Relaxed structures from a DFT study of a Mo vacancy near the interface of h-BN on monolayer MoS2

They can include metastable forms and reference structures, such as a clean host or a free molecule. Learned potentials proposed many of the starting structures, and made any amorphous part.

A periodic cell (B126Mo25N126S52, charge -1, net moment 1 μB), relaxed in HSE06+D3(BJ):
329
Lattice="11.4384 0 0 0 19.8119 0 0 0 16.3476" pbc="T T T"
S 9.653 0.625 1.54
S 6.577 1.409 1.544
S 3.512 2.17 1.547
S 0.431 2.851 1.542
S 8.782 3.653 1.549
S 10.997 5.822 1.548
S 4.877 7.52 1.527
S 3.943 10.598 1.522
S 0.822 11.364 1.546
S 9.163 12.177 1.54
S 6.113 12.894 1.536
S 3.042 13.631 1.549
S 11.397 14.399 1.544
S 8.308 15.173 1.54
S 5.235 15.914 1.542
S 2.163 16.658 1.543
S 10.525 17.419 1.543
S 7.442 18.189 1.542
S 4.367 18.944 1.545
S 1.297 19.675 1.541
S 5.732 4.479 1.554
S 2.627 5.197 1.551
S 7.992 6.777 1.567
S 10.016 9.187 1.551
S 6.981 9.854 1.558
S 1.392 8.175 2.064
Mo 7.893 0.139 3.08
Mo 4.82 0.901 3.08
Mo 1.755 1.619 3.08
Mo 10.103 2.377 3.08
Mo 7.022 3.175 3.08
Mo 3.962 3.944 3.08
Mo 0.858 4.612 3.08
Mo 9.275 5.412 3.079
Mo 6.205 6.264 3.08
Mo 3.192 6.947 3.08
Mo 8.344 8.623 3.079
Mo 5.227 9.315 3.08
Mo 2.221 10.185 3.079
Mo 10.464 10.912 3.08
Mo 7.419 11.647 3.08
Mo 4.377 12.371 3.079
Mo 1.275 13.136 3.08
Mo 9.624 13.927 3.08
Mo 6.554 14.658 3.08
Mo 3.483 15.402 3.08
Mo 0.405 16.161 3.08
Mo 8.759 16.931 3.08
Mo 5.684 17.681 3.08
Mo 2.612 18.423 3.08
Mo 10.973 19.181 3.08
S 1.392 8.175 4.094
S 9.653 0.625 4.62
S 6.577 1.409 4.615
S 3.512 2.17 4.613
S 0.43 2.851 4.618
S 8.782 3.653 4.61
S 5.732 4.479 4.605
S 2.627 5.197 4.609
S 10.997 5.822 4.611
S 7.992 6.777 4.593
S 4.877 7.52 4.632
S 10.015 9.187 4.608
S 6.981 9.854 4.601
S 3.943 10.598 4.637
S 0.822 11.364 4.613
S 9.163 12.177 4.619
S 6.113 12.894 4.623
S 3.043 13.631 4.61
S 11.397 14.399 4.616
S 8.308 15.173 4.619
S 5.235 15.914 4.617
S 2.163 16.658 4.617
S 10.524 17.419 4.616
S 7.442 18.188 4.617
S 4.367 18.944 4.615
S 1.297 19.675 4.619
B 2.592 0.808 7.91
B 0.139 1.28 7.886
N 3.953 1.279 7.934
N 1.502 1.751 7.885
B 9.126 1.752 7.915
B 6.676 2.222 7.929
N 10.488 2.223 7.889
B 4.225 2.695 7.907
N 8.037 2.694 7.915
B 1.774 3.168 7.889
N 5.587 3.166 7.906
N 3.136 3.639 7.896
B 10.761 3.64 7.895
N 0.685 4.111 7.903
B 8.311 4.11 7.898
B 5.86 4.582 7.884
N 9.672 4.582 7.913
B 3.408 5.054 7.898
N 7.221 5.054 7.888
B 0.956 5.526 7.925
N 4.769 5.526 7.889
N 2.319 5.998 7.925
B 9.946 5.997 7.929
B 7.495 6.469 7.897
B 5.043 6.941 7.894
N 8.857 6.941 7.932
B 2.591 7.412 7.919
N 6.405 7.412 7.894
B 0.138 7.883 7.947
N 3.952 7.885 7.915
N 1.501 8.356 7.912
B 9.129 8.355 7.935
B 6.678 8.828 7.895
B 4.225 9.3 7.908
N 8.039 9.299 7.914
B 1.773 9.772 7.93
N 5.586 9.771 7.891
N 3.135 10.243 7.924
B 10.76 10.241 7.943
N 0.684 10.714 7.947
B 8.311 10.713 7.901
B 5.859 11.186 7.883
N 9.672 11.185 7.923
B 3.408 11.658 7.904
N 7.221 11.658 7.882
B 0.956 12.128 7.914
N 4.769 12.13 7.889
N 2.318 12.601 7.904
B 9.944 12.6 7.904
B 7.494 13.073 7.896
N 11.306 13.072 7.903
B 5.043 13.546 7.902
N 8.855 13.546 7.903
B 2.591 14.016 7.895
N 6.404 14.018 7.916
B 0.14 14.488 7.889
N 3.954 14.489 7.913
N 1.502 14.96 7.889
B 9.127 14.961 7.918
N 10.488 15.432 7.903
B 4.226 15.904 7.942
B 1.775 16.375 7.901
N 3.137 16.847 7.937
B 10.761 16.848 7.909
N 0.685 17.319 7.899
N 9.671 17.791 7.944
B 3.409 18.262 7.95
B 0.957 18.734 7.901
N 2.32 19.204 7.921
B 9.943 19.206 7.929
N 11.305 19.677 7.898
B 5.042 0.336 7.97
N 8.853 0.336 7.95
N 6.403 0.807 7.977
N 11.307 6.47 7.957
N 10.49 8.827 7.968
B 6.677 15.433 7.953
N 8.038 15.905 7.96
N 5.588 16.376 7.982
B 8.309 17.319 7.973
B 5.859 17.79 7.999
N 7.221 18.262 8.008
N 4.77 18.733 7.992
B 7.492 19.677 7.981
N 5.042 0.337 11.253
B 8.855 0.337 11.253
N 2.591 0.808 11.253
B 6.404 0.808 11.253
N 0.14 1.28 11.253
B 3.953 1.28 11.253
B 1.502 1.752 11.253
N 9.128 1.752 11.253
N 6.676 2.224 11.253
B 10.489 2.224 11.253
N 4.225 2.695 11.253
B 8.038 2.696 11.253
N 1.774 3.167 11.253
B 5.587 3.167 11.253
B 3.136 3.638 11.253
N 10.762 3.638 11.253
B 0.685 4.11 11.253
N 8.31 4.11 11.253
N 5.859 4.582 11.253
B 9.672 4.582 11.253
N 3.408 5.053 11.253
B 7.221 5.054 11.253
N 0.957 5.525 11.253
B 4.77 5.525 11.253
B 2.319 5.997 11.253
N 9.944 5.997 11.253
N 7.493 6.469 11.253
B 11.306 6.469 11.253
N 5.042 6.94 11.254
B 8.855 6.94 11.253
N 2.591 7.412 11.253
B 6.404 7.412 11.253
N 0.14 7.884 11.253
B 3.953 7.884 11.253
B 1.502 8.355 11.253
N 9.127 8.355 11.253
N 6.676 8.827 11.253
B 10.489 8.827 11.253
N 4.225 9.299 11.253
B 8.038 9.299 11.253
N 1.774 9.771 11.253
B 5.587 9.77 11.253
B 3.136 10.242 11.253
N 10.761 10.242 11.253
B 0.685 10.714 11.253
N 8.31 10.714 11.253
N 5.859 11.186 11.253
B 9.672 11.186 11.253
N 3.408 11.658 11.253
B 7.221 11.657 11.253
N 0.957 12.129 11.253
B 4.77 12.129 11.253
B 2.319 12.601 11.253
N 9.945 12.601 11.253
N 7.494 13.072 11.253
B 11.306 13.072 11.253
N 5.042 13.544 11.253
B 8.855 13.544 11.253
N 2.591 14.016 11.253
B 6.404 14.016 11.253
N 0.14 14.488 11.253
B 3.953 14.488 11.253
B 1.502 14.959 11.253
N 9.128 14.959 11.253
N 6.676 15.431 11.253
B 10.489 15.431 11.253
N 4.225 15.903 11.253
B 8.038 15.903 11.253
N 1.774 16.375 11.253
B 5.587 16.375 11.253
B 3.136 16.846 11.253
N 10.762 16.846 11.253
B 0.685 17.318 11.253
N 8.311 17.318 11.253
N 5.859 17.79 11.253
B 9.672 17.79 11.253
N 3.408 18.261 11.253
B 7.221 18.262 11.253
N 0.957 18.733 11.253
B 4.77 18.733 11.253
B 2.319 19.205 11.253
N 9.945 19.205 11.253
N 7.494 19.677 11.253
B 11.306 19.677 11.253
B 5.042 0.335 14.537
N 6.403 0.806 14.53
N 10.49 8.826 14.539
N 8.038 15.904 14.547
N 5.588 16.375 14.525
B 8.31 17.319 14.534
B 5.859 17.789 14.508
N 7.221 18.261 14.499
N 4.77 18.732 14.514
B 7.492 19.676 14.525
N 8.853 0.336 14.556
B 2.592 0.807 14.597
B 0.139 1.28 14.621
N 3.953 1.278 14.573
N 1.502 1.75 14.622
B 9.126 1.751 14.592
B 6.676 2.221 14.578
N 10.488 2.222 14.617
B 4.225 2.694 14.6
N 8.037 2.693 14.592
B 1.774 3.167 14.617
N 5.587 3.165 14.601
N 3.136 3.638 14.611
B 10.761 3.639 14.612
N 0.685 4.11 14.604
B 8.311 4.109 14.609
B 5.86 4.581 14.623
N 9.672 4.581 14.594
B 3.408 5.053 14.609
N 7.221 5.053 14.619
B 0.956 5.525 14.583
N 4.769 5.525 14.618
N 2.318 5.997 14.582
B 9.946 5.996 14.578
B 7.495 6.468 14.61
N 11.307 6.469 14.55
B 5.043 6.94 14.613
N 8.857 6.94 14.576
B 2.591 7.411 14.588
N 6.405 7.412 14.613
B 0.138 7.882 14.56
N 3.952 7.884 14.592
N 1.502 8.355 14.595
B 9.129 8.354 14.572
B 6.678 8.827 14.612
B 4.225 9.299 14.599
N 8.039 9.298 14.593
B 1.773 9.771 14.578
N 5.586 9.77 14.616
N 3.135 10.242 14.583
B 10.76 10.24 14.564
N 0.684 10.713 14.56
B 8.311 10.712 14.606
B 5.859 11.185 14.624
N 9.672 11.185 14.584
B 3.408 11.657 14.603
N 7.221 11.657 14.625
B 0.956 12.128 14.592
N 4.769 12.129 14.617
N 2.318 12.6 14.603
B 9.944 12.599 14.603
B 7.494 13.072 14.611
N 11.306 13.072 14.604
B 5.043 13.545 14.604
N 8.855 13.545 14.603
B 2.591 14.015 14.612
N 6.404 14.017 14.591
B 0.14 14.487 14.618
N 3.954 14.488 14.594
N 1.502 14.959 14.618
B 9.127 14.96 14.588
B 6.677 15.432 14.553
N 10.488 15.432 14.604
B 4.226 15.903 14.564
B 1.775 16.374 14.606
N 3.137 16.846 14.569
B 10.761 16.847 14.597
N 0.685 17.318 14.608
N 9.671 17.79 14.562
B 3.409 18.261 14.557
B 0.957 18.733 14.606
N 2.32 19.203 14.586
B 9.943 19.205 14.578
N 11.305 19.676 14.609

A periodic cell (B126Mo25N126S52, charge -2, net moment 2 μB), relaxed in HSE06+D3(BJ):
329
Lattice="11.4384 0 0 0 19.8119 0 0 0 16.3476" pbc="T T T"
S 9.761 0.7 1.542
S 6.679 1.489 1.547
S 0.529 2.953 1.547
S 8.879 3.723 1.548
S 5.032 7.617 1.549
S 2.007 8.399 1.547
S 10.156 9.23 1.546
S 7.136 9.947 1.541
S 4.107 10.69 1.544
S 9.31 12.235 1.542
S 6.25 12.976 1.536
S 3.16 13.698 1.544
S 0.093 14.451 1.546
S 8.441 15.242 1.542
S 5.353 15.991 1.545
S 2.279 16.735 1.544
S 10.645 17.49 1.546
S 7.556 18.263 1.545
S 4.476 19.03 1.547
S 1.406 19.765 1.545
S 3.612 2.278 1.551
S 5.827 4.566 1.552
S 2.717 5.354 1.572
S 11.088 5.939 1.551
S 8.116 6.861 1.57
S 0.975 11.371 1.564
Mo 8 0.215 3.08
Mo 4.92 0.992 3.08
Mo 1.858 1.717 3.08
Mo 10.202 2.455 3.08
Mo 7.118 3.256 3.08
Mo 4.057 4.06 3.08
Mo 0.938 4.733 3.08
Mo 9.389 5.479 3.08
Mo 6.33 6.338 3.079
Mo 3.26 7.157 3.079
Mo 8.476 8.713 3.079
Mo 5.416 9.417 3.079
Mo 2.377 10.133 3.079
Mo 10.596 10.942 3.079
Mo 7.56 11.723 3.079
Mo 4.511 12.466 3.079
Mo 1.41 13.179 3.079
Mo 9.76 13.99 3.079
Mo 6.684 14.739 3.079
Mo 3.598 15.474 3.079
Mo 0.527 16.226 3.08
Mo 8.88 17.003 3.08
Mo 5.796 17.762 3.08
Mo 2.722 18.506 3.08
Mo 11.084 19.257 3.08
S 9.761 0.7 4.619
S 6.679 1.489 4.614
S 3.612 2.278 4.61
S 0.53 2.954 4.614
S 8.879 3.724 4.612
S 5.827 4.567 4.608
S 2.717 5.354 4.588
S 11.088 5.939 4.609
S 8.116 6.862 4.588
S 5.032 7.617 4.609
S 2.007 8.4 4.611
S 10.156 9.23 4.611
S 7.136 9.947 4.616
S 4.107 10.69 4.613
S 0.975 11.371 4.593
S 9.31 12.234 4.616
S 6.25 12.976 4.621
S 3.16 13.697 4.614
S 0.093 14.45 4.612
S 8.44 15.242 4.617
S 5.353 15.99 4.614
S 2.279 16.734 4.615
S 10.645 17.489 4.615
S 7.556 18.263 4.616
S 4.476 19.03 4.614
S 1.406 19.765 4.616
N 8.817 0.311 7.933
B 2.554 0.783 7.911
B 0.103 1.256 7.882
N 3.916 1.254 7.931
N 1.465 1.726 7.889
B 9.09 1.727 7.903
B 6.639 2.198 7.915
N 10.452 2.199 7.888
B 4.188 2.671 7.899
N 8.001 2.67 7.906
B 1.737 3.144 7.895
N 5.55 3.141 7.896
N 3.099 3.614 7.897
B 10.725 3.616 7.904
N 0.648 4.087 7.921
B 8.275 4.087 7.899
B 5.823 4.559 7.879
N 9.636 4.558 7.927
B 3.37 5.032 7.902
N 7.185 5.029 7.893
B 0.92 5.503 7.949
N 4.733 5.502 7.89
N 2.282 5.974 7.949
B 7.46 6.445 7.905
B 5.005 6.918 7.893
B 2.553 7.39 7.948
N 6.369 7.388 7.898
N 3.916 7.86 7.923
B 6.641 8.802 7.893
B 4.187 9.274 7.9
N 8.003 9.274 7.922
B 1.737 9.744 7.948
N 5.55 9.746 7.882
N 3.098 10.218 7.92
B 10.725 10.215 7.95
N 0.647 10.688 7.949
B 8.275 10.688 7.903
B 5.823 11.16 7.876
N 9.636 11.161 7.926
B 3.371 11.631 7.893
N 7.185 11.633 7.885
B 0.92 12.101 7.903
N 4.733 12.105 7.885
N 2.282 12.576 7.896
B 9.907 12.574 7.897
B 7.457 13.048 7.9
N 11.269 13.047 7.892
B 5.006 13.52 7.909
N 8.818 13.521 7.904
B 2.555 13.99 7.897
N 6.368 13.993 7.929
B 0.103 14.462 7.881
N 3.917 14.464 7.928
N 1.466 14.935 7.894
B 9.09 14.935 7.914
N 10.452 15.407 7.898
B 1.738 16.349 7.91
B 10.724 16.822 7.903
N 0.648 17.293 7.903
N 9.634 17.765 7.933
B 0.92 18.708 7.901
N 2.283 19.179 7.928
B 9.906 19.18 7.915
N 11.269 19.651 7.891
B 5.005 0.311 7.964
N 6.366 0.782 7.963
B 9.91 5.974 7.952
N 11.27 6.445 7.995
N 8.82 6.916 7.954
B 0.104 7.859 7.994
N 1.465 8.331 7.994
B 9.093 8.331 7.952
N 10.453 8.802 7.996
B 6.639 15.407 7.963
B 4.189 15.878 7.96
N 8.001 15.88 7.963
N 5.55 16.35 7.998
N 3.1 16.821 7.957
B 8.272 17.294 7.965
B 5.822 17.765 8.003
B 3.372 18.236 7.961
N 7.183 18.237 8.002
N 4.733 18.708 7.999
B 7.455 19.652 7.966
N 5.006 0.312 11.256
B 8.819 0.312 11.256
N 2.555 0.783 11.256
B 6.368 0.784 11.256
N 0.104 1.255 11.256
B 3.917 1.256 11.256
B 1.466 1.728 11.256
N 9.091 1.727 11.256
N 6.64 2.199 11.256
B 10.453 2.199 11.255
N 4.189 2.67 11.256
B 8.002 2.671 11.255
N 1.738 3.142 11.255
B 5.551 3.143 11.255
B 3.099 3.614 11.255
N 10.725 3.614 11.255
B 0.648 4.086 11.254
N 8.274 4.085 11.255
N 5.823 4.557 11.254
B 9.636 4.558 11.254
N 3.372 5.028 11.254
B 7.184 5.029 11.254
N 0.921 5.5 11.253
B 4.733 5.501 11.254
B 2.282 5.972 11.253
N 9.908 5.972 11.253
N 7.456 6.444 11.253
B 11.27 6.444 11.253
N 5.006 6.915 11.252
B 8.819 6.916 11.253
N 2.555 7.387 11.252
B 6.367 7.387 11.252
N 0.103 7.859 11.252
B 3.916 7.859 11.252
B 1.465 8.33 11.252
N 9.09 8.331 11.252
N 6.639 8.802 11.251
B 10.453 8.802 11.252
N 4.189 9.274 11.251
B 8.002 9.273 11.251
N 1.738 9.746 11.251
B 5.55 9.745 11.251
B 3.099 10.217 11.251
N 10.725 10.218 11.251
B 0.648 10.689 11.251
N 8.274 10.689 11.251
N 5.823 11.161 11.251
B 9.636 11.16 11.251
N 3.372 11.633 11.251
B 7.185 11.632 11.251
N 0.921 12.105 11.251
B 4.733 12.104 11.251
B 2.282 12.575 11.251
N 9.908 12.576 11.251
N 7.457 13.048 11.251
B 11.27 13.047 11.252
N 5.006 13.52 11.252
B 8.819 13.519 11.252
N 2.555 13.991 11.252
B 6.368 13.991 11.252
N 0.104 14.463 11.252
B 3.917 14.463 11.252
B 1.465 14.934 11.253
N 9.091 14.935 11.252
N 6.64 15.406 11.253
B 10.453 15.406 11.253
N 4.189 15.878 11.253
B 8.002 15.878 11.253
N 1.738 16.35 11.254
B 5.551 16.35 11.254
B 3.099 16.822 11.254
N 10.725 16.822 11.254
B 0.648 17.293 11.254
N 8.274 17.293 11.254
N 5.823 17.765 11.255
B 9.636 17.765 11.255
N 3.372 18.237 11.255
B 7.185 18.237 11.255
N 0.921 18.709 11.255
B 4.734 18.709 11.255
B 2.283 19.18 11.256
N 9.908 19.18 11.255
N 7.457 19.652 11.256
B 11.27 19.652 11.256
B 5.006 0.308 14.547
N 6.367 0.779 14.547
N 11.271 6.442 14.511
B 0.105 7.856 14.511
N 1.466 8.328 14.51
N 10.454 8.799 14.508
B 6.64 15.404 14.542
B 4.19 15.875 14.546
N 8.002 15.877 14.544
N 5.551 16.347 14.508
B 8.273 17.291 14.543
B 5.823 17.762 14.505
B 3.373 18.233 14.549
N 7.184 18.234 14.507
N 4.734 18.705 14.511
B 7.456 19.649 14.544
N 8.817 0.308 14.578
B 2.555 0.78 14.6
B 0.104 1.253 14.629
N 3.917 1.251 14.58
N 1.466 1.723 14.623
B 9.091 1.724 14.608
B 6.64 2.195 14.596
N 10.453 2.196 14.623
B 4.189 2.668 14.612
N 8.001 2.666 14.604
B 1.738 3.141 14.615
N 5.551 3.138 14.614
N 3.1 3.611 14.612
B 10.726 3.613 14.605
N 0.649 4.083 14.588
B 8.276 4.084 14.61
B 5.824 4.556 14.63
N 9.637 4.554 14.581
B 3.371 5.029 14.606
N 7.186 5.026 14.615
B 0.921 5.5 14.558
N 4.734 5.498 14.617
N 2.283 5.971 14.558
B 9.911 5.971 14.555
B 7.461 6.442 14.601
B 5.006 6.915 14.613
N 8.821 6.912 14.552
B 2.554 7.386 14.558
N 6.37 7.385 14.607
N 3.917 7.857 14.582
B 9.094 8.328 14.552
B 6.642 8.799 14.611
B 4.188 9.271 14.604
N 8.004 9.271 14.582
B 1.738 9.741 14.555
N 5.551 9.743 14.622
N 3.099 10.215 14.584
B 10.726 10.212 14.554
N 0.648 10.685 14.554
B 8.276 10.684 14.601
B 5.824 11.157 14.627
N 9.637 11.158 14.578
B 3.372 11.628 14.61
N 7.186 11.63 14.618
B 0.921 12.098 14.601
N 4.734 12.102 14.618
N 2.283 12.573 14.607
B 9.908 12.571 14.606
B 7.458 13.045 14.604
N 11.27 13.044 14.612
B 5.007 13.516 14.595
N 8.819 13.518 14.6
B 2.556 13.987 14.608
N 6.369 13.99 14.575
B 0.104 14.459 14.624
N 3.918 14.461 14.577
N 1.467 14.932 14.612
B 9.091 14.932 14.591
N 10.453 15.404 14.608
B 1.739 16.346 14.597
N 3.101 16.818 14.551
B 10.725 16.819 14.605
N 0.649 17.29 14.606
N 9.635 17.762 14.575
B 0.921 18.705 14.609
N 2.284 19.176 14.583
B 9.907 19.177 14.596
N 11.27 19.648 14.62

A periodic cell (B126Mo25N126S52, charge -2), relaxed in HSE06+D3(BJ):
329
Lattice="11.4384 0 0 0 19.8119 0 0 0 16.3476" pbc="T T T"
S 9.761 0.496 1.541
S 6.676 1.282 1.547
S 8.876 3.503 1.542
S 5.838 4.372 1.55
S 11.056 5.721 1.535
S 10.111 9.024 1.539
S 7.091 9.757 1.537
S 4.059 10.478 1.549
S 6.23 12.773 1.537
S 3.156 13.501 1.544
S 0.084 14.252 1.549
S 8.431 15.033 1.542
S 5.346 15.788 1.546
S 2.272 16.536 1.546
S 10.638 17.287 1.547
S 7.552 18.056 1.546
S 4.471 18.826 1.547
S 1.401 19.571 1.546
S 3.614 2.077 1.552
S 0.533 2.775 1.553
S 2.724 5.126 1.556
S 8.133 6.669 1.587
S 5 7.405 1.552
S 1.909 8.166 1.579
S 0.956 11.194 1.55
S 9.304 12.019 1.551
Mo 7.999 0.011 3.081
Mo 4.918 0.787 3.081
Mo 1.855 1.526 3.08
Mo 10.2 2.253 3.08
Mo 7.118 3.051 3.08
Mo 4.068 3.862 3.08
Mo 0.983 4.553 3.079
Mo 9.411 5.243 3.079
Mo 6.323 6.141 3.079
Mo 3.208 6.934 3.079
Mo 8.46 8.565 3.079
Mo 5.378 9.209 3.079
Mo 2.31 9.922 3.079
Mo 10.631 10.751 3.079
Mo 7.535 11.518 3.079
Mo 4.49 12.26 3.079
Mo 1.407 12.981 3.08
Mo 9.748 13.78 3.08
Mo 6.672 14.533 3.08
Mo 3.591 15.275 3.081
Mo 0.52 16.027 3.081
Mo 8.873 16.796 3.081
Mo 5.791 17.559 3.081
Mo 2.716 18.308 3.081
Mo 11.081 19.057 3.081
S 9.761 0.497 4.62
S 6.676 1.283 4.614
S 3.614 2.078 4.608
S 0.533 2.775 4.606
S 8.876 3.505 4.617
S 5.838 4.373 4.609
S 2.724 5.127 4.602
S 11.056 5.721 4.622
S 8.133 6.669 4.57
S 5 7.406 4.606
S 1.909 8.166 4.579
S 10.111 9.023 4.618
S 7.091 9.757 4.62
S 4.059 10.478 4.609
S 0.956 11.193 4.608
S 9.304 12.018 4.608
S 6.23 12.772 4.622
S 3.156 13.5 4.616
S 0.084 14.252 4.612
S 8.431 15.032 4.618
S 5.346 15.788 4.615
S 2.272 16.536 4.616
S 10.638 17.287 4.615
S 7.553 18.057 4.616
S 4.471 18.827 4.614
S 1.401 19.572 4.616
N 8.814 0.375 7.941
B 2.553 0.846 7.932
B 0.101 1.319 7.888
N 1.463 1.789 7.9
B 9.087 1.791 7.91
B 6.636 2.262 7.937
N 10.449 2.262 7.886
B 4.186 2.734 7.92
N 7.998 2.733 7.918
B 1.735 3.207 7.894
N 5.547 3.204 7.917
N 3.097 3.676 7.9
B 10.723 3.679 7.89
N 0.647 4.149 7.903
B 8.272 4.15 7.897
B 5.82 4.621 7.882
N 9.633 4.621 7.91
B 3.368 5.094 7.888
N 7.183 5.092 7.889
B 0.918 5.566 7.922
N 4.731 5.564 7.879
N 2.28 6.037 7.921
B 9.908 6.037 7.933
B 7.457 6.509 7.898
B 5.003 6.981 7.88
N 8.818 6.979 7.944
B 2.551 7.453 7.928
N 6.367 7.451 7.893
N 3.914 7.923 7.911
B 6.639 8.866 7.899
B 4.185 9.337 7.903
N 8 9.337 7.936
N 5.548 9.809 7.891
N 3.096 10.281 7.932
B 8.273 10.751 7.921
B 5.821 11.223 7.882
B 3.368 11.694 7.903
N 7.183 11.696 7.893
B 0.917 12.165 7.928
N 4.731 12.168 7.884
N 2.279 12.639 7.911
B 9.905 12.636 7.915
B 7.455 13.11 7.892
N 11.267 13.11 7.914
B 5.003 13.582 7.892
N 8.816 13.583 7.901
B 2.552 14.053 7.895
N 6.365 14.056 7.903
B 0.101 14.524 7.885
N 3.914 14.527 7.909
N 1.463 14.998 7.891
B 9.088 14.998 7.899
B 6.637 15.47 7.934
N 10.45 15.47 7.888
B 4.187 15.941 7.94
N 7.998 15.943 7.934
B 1.736 16.413 7.903
N 3.098 16.885 7.947
B 10.722 16.885 7.892
N 0.646 17.357 7.898
B 8.27 17.358 7.947
N 9.632 17.829 7.921
B 0.919 18.772 7.907
N 2.281 19.242 7.943
B 9.904 19.244 7.915
N 11.267 19.715 7.898
B 5.003 0.375 7.987
N 6.364 0.846 7.988
N 3.914 1.317 7.96
N 11.268 6.508 7.968
B 0.102 7.923 7.986
N 1.463 8.395 7.988
B 9.091 8.394 7.956
N 10.451 8.865 8.008
B 1.734 9.808 7.963
B 10.723 10.278 7.976
N 0.645 10.752 7.979
N 9.634 11.223 7.952
N 5.548 16.414 7.972
B 5.82 17.829 7.994
B 3.37 18.3 7.966
N 7.181 18.301 7.994
N 4.731 18.771 8.007
B 7.453 19.716 7.976
N 5.004 0.377 11.255
B 8.817 0.377 11.255
N 2.553 0.848 11.255
B 6.366 0.849 11.255
N 0.102 1.32 11.255
B 3.915 1.321 11.255
B 1.464 1.792 11.255
N 9.089 1.792 11.255
N 6.638 2.264 11.255
B 10.451 2.264 11.255
N 4.187 2.735 11.255
B 8 2.736 11.254
N 1.736 3.207 11.254
B 5.549 3.208 11.254
B 3.098 3.679 11.254
N 10.723 3.679 11.254
B 0.646 4.151 11.254
N 8.272 4.15 11.254
N 5.821 4.622 11.254
B 9.634 4.623 11.254
N 3.37 5.093 11.254
B 7.183 5.094 11.253
N 0.919 5.565 11.253
B 4.731 5.566 11.253
B 2.28 6.037 11.253
N 9.906 6.037 11.253
N 7.455 6.509 11.253
B 11.268 6.509 11.253
N 5.004 6.98 11.252
B 8.817 6.981 11.253
N 2.553 7.452 11.253
B 6.365 7.452 11.252
N 0.102 7.924 11.252
B 3.914 7.924 11.252
B 1.463 8.395 11.252
N 9.089 8.396 11.252
N 6.638 8.867 11.252
B 10.45 8.867 11.252
N 4.187 9.339 11.252
B 8 9.338 11.252
N 1.736 9.811 11.252
B 5.548 9.81 11.252
B 3.097 10.282 11.252
N 10.723 10.283 11.252
B 0.646 10.754 11.252
N 8.272 10.754 11.252
N 5.821 11.226 11.252
B 9.634 11.225 11.252
N 3.37 11.698 11.252
B 7.183 11.697 11.252
N 0.919 12.17 11.252
B 4.731 12.169 11.252
B 2.28 12.641 11.253
N 9.906 12.641 11.252
N 7.455 13.113 11.253
B 11.268 13.112 11.253
N 5.004 13.585 11.253
B 8.817 13.584 11.253
N 2.553 14.056 11.253
B 6.366 14.056 11.253
N 0.102 14.528 11.253
B 3.915 14.528 11.253
B 1.464 14.999 11.254
N 9.089 15 11.254
N 6.638 15.471 11.254
B 10.451 15.471 11.254
N 4.187 15.943 11.254
B 8 15.943 11.254
N 1.736 16.415 11.254
B 5.549 16.415 11.254
B 3.098 16.887 11.255
N 10.723 16.887 11.254
B 0.647 17.358 11.255
N 8.273 17.358 11.255
N 5.821 17.83 11.255
B 9.634 17.83 11.255
N 3.37 18.302 11.255
B 7.183 18.302 11.255
N 0.919 18.773 11.255
B 4.732 18.774 11.255
B 2.281 19.245 11.255
N 9.906 19.245 11.255
N 7.455 19.717 11.255
B 11.268 19.717 11.255
B 5.003 0.375 14.523
N 6.364 0.846 14.522
N 3.914 1.317 14.549
N 11.269 6.508 14.537
B 0.102 7.923 14.519
N 1.463 8.395 14.517
B 9.092 8.394 14.548
N 10.452 8.865 14.497
B 1.735 9.807 14.542
B 10.723 10.278 14.529
N 0.646 10.752 14.527
N 5.549 16.414 14.537
B 5.821 17.829 14.515
B 3.371 18.3 14.544
N 7.182 18.3 14.516
N 4.731 18.771 14.503
B 7.454 19.716 14.534
N 8.815 0.375 14.569
B 2.553 0.846 14.578
B 0.101 1.319 14.621
N 1.464 1.789 14.609
B 9.088 1.791 14.599
B 6.637 2.262 14.572
N 10.45 2.261 14.623
B 4.186 2.734 14.589
N 7.998 2.733 14.591
B 1.735 3.207 14.615
N 5.548 3.204 14.591
N 3.097 3.676 14.608
B 10.723 3.679 14.618
N 0.647 4.149 14.605
B 8.273 4.15 14.61
B 5.821 4.621 14.625
N 9.634 4.621 14.597
B 3.369 5.094 14.618
N 7.183 5.092 14.617
B 0.918 5.566 14.584
N 4.731 5.564 14.627
N 2.28 6.037 14.585
B 9.908 6.037 14.573
B 7.458 6.509 14.608
B 5.004 6.981 14.625
N 8.819 6.979 14.56
B 2.552 7.453 14.577
N 6.367 7.451 14.612
N 3.914 7.923 14.594
B 6.64 8.866 14.606
B 4.186 9.337 14.602
N 8.001 9.337 14.568
N 5.549 9.809 14.613
N 3.096 10.281 14.573
B 8.274 10.75 14.584
B 5.821 11.223 14.623
N 9.634 11.223 14.553
B 3.369 11.694 14.603
N 7.183 11.695 14.612
B 0.917 12.164 14.577
N 4.731 12.168 14.622
N 2.279 12.639 14.595
B 9.906 12.636 14.59
B 7.455 13.11 14.614
N 11.267 13.11 14.592
B 5.004 13.582 14.614
N 8.816 13.583 14.605
B 2.553 14.053 14.612
N 6.366 14.056 14.604
B 0.101 14.524 14.622
N 3.915 14.527 14.599
N 1.464 14.998 14.616
B 9.088 14.998 14.609
B 6.638 15.47 14.574
N 10.45 15.47 14.621
B 4.187 15.941 14.569
N 7.999 15.943 14.575
B 1.737 16.413 14.606
N 3.098 16.885 14.563
B 10.722 16.885 14.617
N 0.647 17.356 14.611
B 8.27 17.358 14.562
N 9.632 17.829 14.588
B 0.919 18.772 14.603
N 2.281 19.242 14.567
B 9.905 19.244 14.595
N 11.267 19.715 14.611
